Relaxed structures from a DFT study of interstitial H in a stack of monoclinic HfO2(010) between TiN(001) electrodes

They can include metastable forms and reference structures, such as a clean host or a free molecule. Learned potentials proposed many of the starting structures, and made any amorphous part.

A periodic cell (HHf56N60O112Ti60), relaxed in HSE06:
289
Lattice="10.59 0 0 3.6134 10.0883 0 0.1023 0.1834 29.9502" pbc="T T T"
N 10.048 4.45 0.04
Ti 3.893 5.799 0.034
Ti 10.373 6.547 0.022
Ti 8.645 9.057 0.039
N 9.399 0.21 0.1
Ti 7.354 0.636 0.085
N 5.288 1.057 0.101
Ti 3.284 1.335 0.065
Ti 9.667 2.326 0.12
Ti 5.702 3.148 0.098
Ti 12.048 4.102 0.115
Ti 8.019 4.867 0.074
N 5.942 5.272 0.082
N 12.402 6.124 0.061
Ti 6.262 7.381 0.078
N 10.697 8.627 0.105
N 6.564 9.452 0.055
Ti 4.452 9.783 0.105
Ti 12.679 8.21 0.22
N 3.248 1.471 2.11
Ti 1.198 1.892 2.122
N 9.726 2.332 2.141
N 5.618 3.163 2.141
Ti 3.565 3.597 2.095
N 1.507 3.991 2.137
Ti 10.052 4.445 2.146
N 7.985 4.85 2.131
Ti 5.933 5.271 2.145
N 3.88 5.678 2.124
N 10.354 6.525 2.141
Ti 8.289 6.944 2.144
N 6.255 7.351 2.138
Ti 4.218 7.761 2.116
N 8.601 9.044 2.143
N 4.492 9.876 2.14
Ti 9.409 0.248 2.176
N 7.356 0.641 2.157
Ti 5.287 1.048 2.179
Ti 7.672 2.76 2.159
Ti 12.402 6.069 2.168
N 12.717 8.202 2.159
Ti 10.622 8.616 2.21
Ti 6.577 9.443 2.166
N 9.407 0.21 4.242
Ti 3.244 1.482 4.239
N 1.187 1.888 4.216
Ti 9.719 2.306 4.22
Ti 5.61 3.165 4.248
N 3.558 3.57 4.228
Ti 1.505 4 4.213
N 5.925 5.25 4.245
N 4.181 7.768 4.239
Ti 12.72 8.195 4.241
N 6.545 9.453 4.249
Ti 4.474 9.863 4.237
Ti 7.364 0.644 4.271
N 5.3 1.052 4.261
N 7.668 2.733 4.256
N 10.034 4.415 4.255
Ti 7.976 4.832 4.263
Ti 3.875 5.661 4.277
N 12.407 6.092 4.256
Ti 10.35 6.51 4.296
N 8.294 6.935 4.253
Ti 6.229 7.338 4.259
N 10.661 8.622 4.255
Ti 8.612 9.033 4.269
Ti 9.416 0.213 6.332
Ti 5.296 1.04 6.349
N 3.24 1.461 6.337
Ti 1.196 1.892 6.288
N 9.713 2.304 6.327
Ti 7.652 2.738 6.333
Ti 3.539 3.542 6.346
N 1.499 3.981 6.338
N 10.347 6.508 6.342
N 6.229 7.338 6.342
Ti 4.188 7.756 6.334
N 12.716 8.188 6.343
Ti 10.642 8.608 6.314
Ti 6.536 9.444 6.346
N 4.487 9.864 6.317
N 7.353 0.631 6.377
N 5.6 3.145 6.385
Ti 10.027 4.39 6.372
N 7.97 4.824 6.365
Ti 5.929 5.243 6.37
N 3.865 5.652 6.352
Ti 12.391 6.087 6.358
Ti 8.299 6.935 6.391
N 8.6 9.034 6.352
Ti 10.41 6.558 8.341
Ti 3.218 1.49 8.378
N 1.186 1.883 8.369
Ti 9.726 2.214 8.385
N 7.651 2.733 8.411
Ti 1.52 3.901 8.388
Ti 7.89 4.757 8.408
Ti 3.87 5.606 8.392
Ti 6.174 7.295 8.378
N 4.184 7.749 8.395
Ti 12.73 8.272 8.413
N 10.647 8.611 8.407
Ti 8.65 9.101 8.373
Ti 4.422 9.898 8.354
N 9.4 0.205 8.529
Ti 7.385 0.617 8.451
Ti 5.567 3.113 8.488
N 3.516 3.511 8.489
N 10.009 4.38 8.519
N 12.413 6.109 8.509
N 8.338 6.949 8.514
N 6.512 9.425 8.497
N 5.319 1.036 8.557
N 5.902 5.222 8.593
O 9.758 2.207 10.419
O 4.403 9.937 10.44
O 3.344 1.287 10.491
O 12.023 4.158 10.492
O 7.977 5.024 10.537
O 3.751 5.355 10.498
O 6.44 7.29 10.494
O 12.697 8.281 10.482
O 8.436 9.118 10.517
O 7.453 0.551 10.583
O 10.427 6.339 10.582
O 5.345 3.103 10.674
Hf 9.917 4.138 10.709
Hf 8.504 7.054 10.688
Hf 6.271 9.421 10.702
Hf 12.529 6.335 10.806
Hf 9.482 0.219 11.065
Hf 5.598 0.962 11.197
Hf 5.707 5.308 11.238
Hf 3.174 3.193 11.271
O 5.032 6.766 12.435
H 6.674 1.889 12.625
O 1.762 2.813 12.675
O 4.246 1.719 12.785
O 9.705 4.221 12.762
O 4.173 4.257 12.773
O 12.518 6.111 12.789
O 8.563 6.836 12.799
O 6.209 9.377 12.775
O 9.439 1.416 12.878
O 6.733 4.53 12.886
O 13.733 9.065 12.876
O 9.279 9.61 12.879
Hf 4.762 8.119 13.736
Hf 10.797 2.825 13.795
Hf 5.565 3.039 13.785
Hf 9.833 8.012 13.93
Hf 8.292 5.115 14.104
Hf 3.9 0.201 14.159
Hf 2.942 5.206 14.226
Hf 9.267 0.102 14.381
O 4.52 6.336 14.941
O 9.914 6.257 14.94
O 10.852 1.186 15.025
O 5.51 1.302 15.008
O 11.322 8.907 15.086
O 1.535 3.886 15.184
O 6.877 3.809 15.308
O 9.489 3.791 15.34
O 8.651 8.833 15.318
O 6.061 8.887 15.286
O 4.229 3.815 15.366
O 3.436 8.836 15.485
O 2.905 1.255 15.62
O 7.29 6.292 15.574
O 8.196 1.245 15.731
O 12.592 6.293 15.716
Hf 5.606 5.241 16.321
Hf 6.497 0.234 16.38
Hf 10.913 5.202 16.361
Hf 1.261 0.115 16.454
Hf 2.946 2.932 16.813
Hf 8.212 2.975 16.832
Hf 7.361 7.936 16.813
Hf 12.698 7.938 16.878
O 1.247 1.875 17.517
O 5.65 6.931 17.494
O 10.931 6.935 17.496
O 6.523 1.88 17.556
O 8.823 9.358 17.838
O 1.712 4.321 17.911
O 4.359 4.327 17.875
O 6.992 4.344 17.947
O 9.651 4.323 17.866
O 6.195 9.35 17.949
O 3.545 9.365 17.941
O 11.478 9.358 17.909
O 3.869 1.88 18.293
O 9.146 1.888 18.316
O 3.003 6.912 18.337
O 8.296 6.909 18.301
Hf 10.872 2.935 18.971
Hf 5.583 2.96 18.995
Hf 4.739 7.961 19.02
Hf 10.015 7.977 18.971
Hf 3.85 0.155 19.418
Hf 9.123 0.16 19.414
Hf 2.996 5.164 19.428
Hf 8.283 5.169 19.431
O 5.556 1.217 20.124
O 10.842 1.21 20.084
O 4.714 6.223 20.1
O 10.003 6.247 20.101
O 1.571 3.801 20.442
O 6.869 3.788 20.476
O 9.504 3.789 20.543
O 6.003 8.859 20.453
O 8.655 8.858 20.545
O 11.294 8.855 20.455
O 4.217 3.801 20.574
O 3.356 8.85 20.551
O 2.911 1.192 20.898
O 7.33 6.24 20.878
O 12.668 6.239 20.916
O 8.204 1.188 20.954
Hf 1.157 0.19 21.571
Hf 6.472 0.161 21.601
Hf 5.65 5.172 21.599
Hf 10.932 5.178 21.561
Hf 2.933 2.88 22.044
Hf 7.351 7.947 21.986
Hf 12.661 7.97 22.004
Hf 8.267 2.888 22.099
O 1.2 1.894 22.692
O 5.623 6.911 22.705
O 10.968 6.866 22.735
O 6.513 1.822 22.831
O 9.65 4.359 23.026
O 3.48 9.421 23.042
O 1.783 4.285 23.105
O 4.359 4.299 23.12
O 6.977 4.269 23.109
O 11.439 9.325 23.109
O 6.156 9.362 23.071
O 8.766 9.362 23.095
O 8.288 6.88 23.43
O 3.782 1.852 23.605
O 9.305 1.855 23.557
O 2.993 6.981 23.563
Hf 4.729 8.132 24.145
Hf 10.914 3.067 24.215
Hf 9.966 7.919 24.166
Hf 5.5 2.911 24.275
Hf 3.041 5.241 24.553
Hf 8.194 5.172 24.606
Hf 7.381 10.087 24.624
Hf 12.631 10.13 24.648
O 5.224 1.255 25.539
O 11.909 4.839 25.488
O 4.716 6.593 25.545
O 9.401 3.803 25.638
O 6.827 3.909 25.62
O 9.636 6.367 25.596
O 8.585 8.734 25.608
O 11.167 8.901 25.565
O 5.889 9.072 25.615
O 0.94 1.902 25.681
O 3.326 8.901 25.675
O 7.997 1.347 25.803
O 4.181 4.001 25.751
Hf 10.015 10.146 26.646
Hf 6.027 5.42 26.914
Hf 10.55 4.864 27.045
Hf 7.916 2.863 27.248
Hf 8.49 7.259 27.246
Hf 4.598 8.149 27.195
Hf 1.154 1.828 27.676
Hf 3.716 3.744 27.812
O 8.108 5.057 27.762
O 6.432 7.347 27.774
O 3.179 1.817 27.861
O 9.871 2.802 27.919
O 5.831 3.518 27.926
O 1.636 4.026 27.922
O 4.134 5.911 27.888
O 10.365 6.629 27.968
O 8.918 9.137 28.012
O 4.5 9.977 27.97
O 7.321 1.079 28.093
N 4.263 7.974 29.809
N 1.271 2.04 29.931
N 7.792 2.954 29.936
N 3.677 3.773 29.927
N 8.406 7.13 29.92

A periodic cell (Hf56N60O112Ti60), relaxed in HSE06:
288
Lattice="10.59 0 0 3.6134 10.0883 0 0.1023 0.1834 29.9502" pbc="T T T"
N 10.038 4.45 0.038
Ti 3.879 5.797 0.04
Ti 10.364 6.546 0.028
Ti 8.634 9.057 0.043
N 9.389 0.209 0.098
Ti 7.343 0.634 0.088
N 5.279 1.058 0.102
Ti 3.274 1.337 0.068
Ti 9.658 2.327 0.122
Ti 5.693 3.145 0.101
Ti 12.039 4.101 0.116
Ti 8.011 4.87 0.076
N 5.932 5.272 0.084
N 12.392 6.124 0.06
Ti 6.252 7.382 0.077
N 10.685 8.629 0.106
N 6.554 9.45 0.055
Ti 4.445 9.781 0.104
Ti 12.667 8.211 0.219
N 3.237 1.47 2.114
Ti 1.186 1.893 2.123
N 9.714 2.333 2.142
N 5.606 3.163 2.144
Ti 3.554 3.596 2.092
N 1.495 3.992 2.14
Ti 10.039 4.444 2.146
N 7.972 4.849 2.132
Ti 5.921 5.271 2.144
N 3.867 5.677 2.127
N 10.342 6.525 2.142
Ti 8.277 6.945 2.14
N 6.242 7.351 2.138
Ti 4.205 7.759 2.109
N 8.588 9.046 2.146
N 4.48 9.877 2.14
Ti 9.396 0.251 2.171
N 7.343 0.642 2.161
Ti 5.275 1.048 2.176
Ti 7.658 2.758 2.161
Ti 12.39 6.068 2.168
N 12.705 8.203 2.157
Ti 10.611 8.619 2.212
Ti 6.565 9.446 2.164
N 9.393 0.212 4.243
Ti 3.231 1.482 4.246
N 1.173 1.89 4.216
Ti 9.705 2.305 4.219
N 3.542 3.57 4.232
Ti 1.492 3.999 4.214
N 5.91 5.25 4.243
N 4.166 7.768 4.239
Ti 12.709 8.199 4.241
Ti 4.462 9.863 4.235
Ti 7.345 0.648 4.281
N 5.285 1.052 4.269
N 7.653 2.734 4.256
Ti 5.593 3.165 4.254
N 10.02 4.415 4.254
Ti 7.96 4.83 4.265
Ti 3.862 5.662 4.276
N 12.391 6.093 4.257
Ti 10.334 6.511 4.291
N 8.28 6.934 4.252
Ti 6.213 7.339 4.262
N 10.646 8.622 4.255
Ti 8.594 9.034 4.271
N 6.529 9.453 4.25
Ti 9.397 0.212 6.344
N 3.22 1.462 6.338
Ti 1.181 1.893 6.288
N 9.696 2.306 6.325
Ti 7.636 2.741 6.332
N 1.483 3.983 6.336
N 10.33 6.509 6.339
N 6.211 7.338 6.337
Ti 4.168 7.754 6.337
N 12.699 8.191 6.341
Ti 10.628 8.601 6.312
N 8.582 9.03 6.342
N 4.468 9.866 6.314
N 7.334 0.631 6.373
Ti 5.271 1.03 6.376
N 5.582 3.143 6.383
Ti 3.518 3.548 6.357
Ti 10.018 4.397 6.374
N 7.953 4.825 6.359
Ti 5.906 5.244 6.371
N 3.847 5.655 6.351
Ti 12.374 6.091 6.363
Ti 8.283 6.939 6.397
Ti 6.517 9.445 6.35
Ti 10.39 6.556 8.342
Ti 4.388 9.903 8.347
Ti 7.384 0.627 8.419
Ti 3.179 1.495 8.372
N 1.166 1.886 8.37
Ti 9.71 2.221 8.38
N 7.635 2.732 8.41
Ti 1.499 3.909 8.385
Ti 7.876 4.76 8.395
Ti 3.855 5.605 8.392
Ti 6.151 7.28 8.37
N 4.161 7.753 8.4
Ti 12.707 8.276 8.406
N 10.627 8.614 8.411
Ti 8.634 9.07 8.358
N 9.376 0.21 8.546
Ti 5.555 3.143 8.474
N 3.493 3.511 8.515
N 9.992 4.387 8.524
N 12.396 6.112 8.522
N 8.317 6.941 8.518
N 6.487 9.425 8.496
N 5.305 1.028 8.625
N 5.884 5.22 8.602
O 9.746 2.212 10.431
O 4.369 9.938 10.447
O 3.288 1.284 10.496
O 12.01 4.168 10.518
O 3.751 5.371 10.525
O 6.409 7.277 10.491
O 12.659 8.3 10.504
O 8.389 9.1 10.504
O 7.419 0.614 10.639
O 5.34 3.112 10.649
O 7.945 5.021 10.56
O 10.407 6.344 10.597
Hf 9.903 4.143 10.695
Hf 8.48 7.042 10.68
Hf 6.22 9.398 10.671
Hf 12.51 6.35 10.79
Hf 5.501 0.915 10.954
Hf 9.454 0.231 11.057
Hf 3.165 3.211 11.23
Hf 5.725 5.276 11.219
O 5.121 6.71 12.495
O 4.504 1.702 12.711
O 1.797 2.704 12.651
O 4.108 4.239 12.8
O 9.726 4.208 12.765
O 12.498 6.166 12.801
O 8.556 6.809 12.812
O 6.263 9.381 12.764
O 9.345 9.569 12.848
O 9.379 1.402 12.892
O 6.735 4.377 12.882
O 13.798 9.06 12.89
Hf 4.82 8.114 13.742
Hf 10.831 2.808 13.772
Hf 5.469 3.112 13.906
Hf 9.881 7.985 13.898
Hf 3.98 0.175 14.116
Hf 8.303 5.094 14.103
Hf 2.926 5.267 14.224
Hf 12.915 10.166 14.385
O 9.917 6.238 14.943
O 10.894 1.175 15.001
O 5.585 1.311 14.968
O 4.531 6.343 14.968
O 1.545 3.903 15.142
O 11.356 8.892 15.09
O 6.877 3.828 15.339
O 9.496 3.776 15.338
O 8.695 8.838 15.293
O 6.11 8.889 15.279
O 4.238 3.841 15.378
O 3.482 8.826 15.499
O 2.971 1.261 15.585
O 7.31 6.297 15.576
O 8.238 1.233 15.746
O 12.595 6.304 15.729
Hf 1.299 0.11 16.443
Hf 6.537 0.225 16.38
Hf 10.921 5.2 16.361
Hf 5.632 5.276 16.362
Hf 2.96 2.918 16.823
Hf 8.231 2.973 16.837
Hf 7.403 7.951 16.809
Hf 12.72 7.947 16.888
O 1.266 1.875 17.496
O 6.532 1.881 17.544
O 10.949 6.935 17.501
O 5.686 6.953 17.509
O 8.85 9.357 17.825
O 1.73 4.315 17.901
O 4.376 4.328 17.876
O 9.667 4.323 17.864
O 3.572 9.374 17.941
O 6.226 9.363 17.941
O 11.5 9.365 17.909
O 7.009 4.348 17.959
O 3.883 1.882 18.294
O 9.161 1.892 18.323
O 3.027 6.915 18.335
O 8.318 6.91 18.299
Hf 10.889 2.937 18.973
Hf 5.603 2.962 19
Hf 4.756 7.974 19.031
Hf 10.034 7.975 18.977
Hf 3.867 0.157 19.426
Hf 9.143 0.164 19.422
Hf 3.013 5.168 19.431
Hf 8.3 5.173 19.439
O 5.577 1.216 20.118
O 10.866 1.211 20.079
O 4.729 6.227 20.1
O 10.018 6.249 20.104
O 1.588 3.805 20.436
O 6.885 3.789 20.48
O 9.523 3.788 20.538
O 6.022 8.866 20.451
O 8.671 8.859 20.542
O 11.313 8.858 20.454
O 4.234 3.803 20.572
O 3.374 8.854 20.553
O 2.93 1.196 20.899
O 7.343 6.244 20.877
O 12.684 6.243 20.913
O 8.223 1.19 20.957
Hf 1.173 0.195 21.58
Hf 6.489 0.162 21.607
Hf 5.664 5.176 21.605
Hf 10.949 5.178 21.566
Hf 2.948 2.885 22.048
Hf 7.365 7.95 21.992
Hf 12.677 7.972 22.011
Hf 8.28 2.891 22.105
O 1.211 1.901 22.688
O 5.636 6.916 22.705
O 10.982 6.869 22.734
O 6.524 1.825 22.829
O 9.66 4.361 23.02
O 3.494 9.424 23.044
O 1.793 4.29 23.101
O 4.368 4.302 23.119
O 6.987 4.272 23.11
O 11.452 9.329 23.108
O 6.168 9.366 23.068
O 8.778 9.362 23.091
O 8.3 6.879 23.427
O 3.789 1.854 23.604
O 9.314 1.858 23.559
O 3.004 6.982 23.562
Hf 10.922 3.074 24.222
Hf 9.976 7.919 24.169
Hf 4.739 8.136 24.156
Hf 5.506 2.912 24.28
Hf 3.049 5.244 24.56
Hf 8.197 5.176 24.613
Hf 7.386 10.088 24.63
Hf 12.641 10.135 24.656
O 5.23 1.256 25.539
O 11.911 4.835 25.484
O 4.716 6.591 25.545
O 9.406 3.807 25.633
O 6.83 3.907 25.621
O 9.64 6.37 25.596
O 8.591 8.734 25.603
O 11.175 8.902 25.564
O 5.896 9.078 25.612
O 0.934 1.897 25.678
O 4.185 3.997 25.748
O 3.331 8.898 25.677
O 8.003 1.348 25.806
Hf 10.018 10.144 26.648
Hf 6.025 5.419 26.915
Hf 10.547 4.865 27.051
Hf 4.583 8.136 27.218
Hf 7.912 2.863 27.256
Hf 8.487 7.262 27.251
Hf 1.149 1.825 27.679
Hf 3.712 3.744 27.819
O 8.104 5.058 27.758
O 6.426 7.346 27.771
O 3.172 1.818 27.856
O 9.867 2.806 27.916
O 5.827 3.521 27.925
O 1.632 4.027 27.92
O 4.129 5.911 27.881
O 10.361 6.631 27.968
O 8.912 9.14 28.009
O 4.496 9.976 27.967
O 7.314 1.081 28.093
N 4.253 7.974 29.795
N 1.262 2.04 29.93
N 7.784 2.954 29.936
N 3.667 3.771 29.928
N 8.395 7.13 29.914
